Relaxed structures from a DFT study of the gas-phase protolysis MoCl5 + CH3CH(CH3)OH → Mo(CH3CH(CH3)O)Cl4 + HCl

They can include metastable forms and fragments. Learned potentials proposed many of the starting structures.

A free molecule (3 C, 4 Cl, 7 H, 1 Mo and 1 O atoms, doublet), relaxed in ωB97X-D3(BJ):
16
pbc="F F F"
Mo 1.293 -1.711 0.57
C -2.033 0.678 -0.084
H -2.631 -0.242 -0.158
H -2.464 1.43 -0.762
H -2.089 1.061 0.946
C -0.593 0.419 -0.482
H -0.525 -0.011 -1.495
C 0.333 1.611 -0.344
H -0.017 2.421 -1.002
H 0.34 1.979 0.693
H 1.359 1.345 -0.64
O -0.094 -0.654 0.378
Cl 0.883 -3.916 0.403
Cl 1.714 -1.693 -1.706
Cl 3.326 -0.781 0.832
Cl 1.198 -1.935 2.852

The reactants' complex (3 C, 5 Cl, 8 H, 1 Mo and 1 O atoms, doublet), relaxed in ωB97X-D3(BJ):
18
pbc="F F F"
Mo -1.634 -1.504 -1.081
Cl 0.437 -2.304 -1.59
Cl -1.622 -0.362 -3.055
Cl -1.285 -2.206 1.078
Cl -2.922 -3.153 -1.702
Cl -3.239 -0.055 -0.291
C 1.913 0.982 -0.294
H 1.663 2.034 -0.506
H 2.828 0.961 0.318
H 2.115 0.469 -1.245
C 0.78 0.293 0.446
H 1.027 -0.762 0.62
C 0.388 0.958 1.754
H -0.449 0.424 2.228
H 0.1 2.011 1.59
H 1.243 0.95 2.447
O -0.384 0.251 -0.437
H -0.96 1.012 -0.28
